Relaxed surfaces of Ta2C (P-3m1)

Miller indices refer to the conventional cell with roughly a = 3.1 Å, c = 4.9 Å. A slab's termination, or an adsorbate's site, needn't be the most stable one. Unless it was free, the lattice is the bulk crystal's, which may come from another functional.

A (01-11) slab with H added as an adsorbate (C8HTa16), relaxed in r2SCAN with the first 12 atoms held:
25
Lattice="1.5551 5.6289 0 -6.2206 0 0 0 0 22.3735" pbc="T T F"
Ta -3.108 4.115 6.331
Ta 0.002 4.115 6.331
C -4.664 5.608 6.266
C -1.554 5.608 6.266
Ta -4.664 1.457 6.615
Ta -1.554 1.457 6.615
Ta -4.664 5.383 8.585
Ta -1.554 5.383 8.585
C -4.665 1.286 8.757
C -1.555 1.286 8.757
Ta -3.111 2.821 8.949
Ta 0 2.821 8.949
Ta -4.666 1.047 10.925
Ta -1.555 1.048 10.923
C -3.111 2.581 11.119
C 0.002 2.584 11.121
Ta -4.663 4.117 11.287
Ta -1.554 4.11 11.286
Ta -3.107 2.408 13.261
Ta 0 2.424 13.261
Ta -3.09 5.379 13.55
Ta -0.017 5.381 13.546
C -4.663 3.887 13.588
C -1.553 3.89 13.578
H 0.002 0.787 14.326

A (01-11) slab with H added as an adsorbate (C8HTa16), relaxed in r2SCAN with the first 12 atoms held:
25
Lattice="1.5551 5.6289 0 -6.2206 0 0 0 0 22.3735" pbc="T T F"
Ta -3.108 4.115 6.331
Ta 0.002 4.115 6.331
C -4.664 5.608 6.266
C -1.554 5.608 6.266
Ta -4.664 1.457 6.615
Ta -1.554 1.457 6.615
Ta -4.664 5.383 8.585
Ta -1.554 5.383 8.585
C -4.665 1.286 8.757
C -1.555 1.286 8.757
Ta -3.111 2.821 8.949
Ta 0 2.821 8.949
Ta -4.665 1.059 10.929
Ta -1.555 1.057 10.924
C -3.11 2.588 11.131
C 0.002 2.591 11.131
Ta -4.661 4.124 11.271
Ta -1.554 4.117 11.283
Ta -3.101 2.435 13.285
Ta -0.001 2.43 13.28
Ta -3.109 5.411 13.526
Ta 0.012 5.408 13.533
C -4.66 3.912 13.571
C -1.548 3.959 13.579
H -1.557 1.56 14.3

A (01-11) slab with S added as an adsorbate (C8STa16), relaxed in r2SCAN with the first 12 atoms held:
25
Lattice="1.5551 5.6289 0 -6.2206 0 0 0 0 22.3735" pbc="T T F"
Ta -3.108 4.115 6.331
Ta 0.002 4.115 6.331
C -4.664 5.608 6.266
C -1.554 5.608 6.266
Ta -4.664 1.457 6.615
Ta -1.554 1.457 6.615
Ta -4.664 5.383 8.585
Ta -1.554 5.383 8.585
C -4.665 1.286 8.757
C -1.555 1.286 8.757
Ta -3.111 2.821 8.949
Ta 0 2.821 8.949
Ta -4.673 1.047 10.929
Ta -1.547 1.049 10.931
C -3.11 2.589 11.109
C 0.002 2.591 11.119
Ta -4.664 4.135 11.286
Ta -1.551 4.123 11.289
Ta -3.106 2.376 13.212
Ta 0.004 2.417 13.276
C -4.653 3.84 13.51
C -1.56 3.851 13.59
Ta -3.076 5.343 13.634
Ta -0.026 5.341 13.628
S -0.007 0.887 15.165

A (01-11) slab with S added as an adsorbate (C8STa16), relaxed in r2SCAN with the first 12 atoms held:
25
Lattice="1.5551 5.6289 0 -6.2206 0 0 0 0 22.3735" pbc="T T F"
Ta -3.108 4.115 6.331
Ta 0.002 4.115 6.331
C -4.664 5.608 6.266
C -1.554 5.608 6.266
Ta -4.664 1.457 6.615
Ta -1.554 1.457 6.615
Ta -4.664 5.383 8.585
Ta -1.554 5.383 8.585
C -4.665 1.286 8.757
C -1.555 1.286 8.757
Ta -3.111 2.821 8.949
Ta 0 2.821 8.949
Ta -4.667 1.067 10.917
Ta -1.558 1.054 10.953
C -3.11 2.585 11.132
C -0.002 2.588 11.134
Ta -4.666 4.125 11.26
Ta -1.552 4.113 11.277
Ta 0.007 2.449 13.302
Ta -3.122 2.453 13.314
C -1.547 3.999 13.535
Ta -3.11 5.396 13.462
C -4.664 3.913 13.573
Ta 0.021 5.385 13.623
S -1.608 1.545 15.146
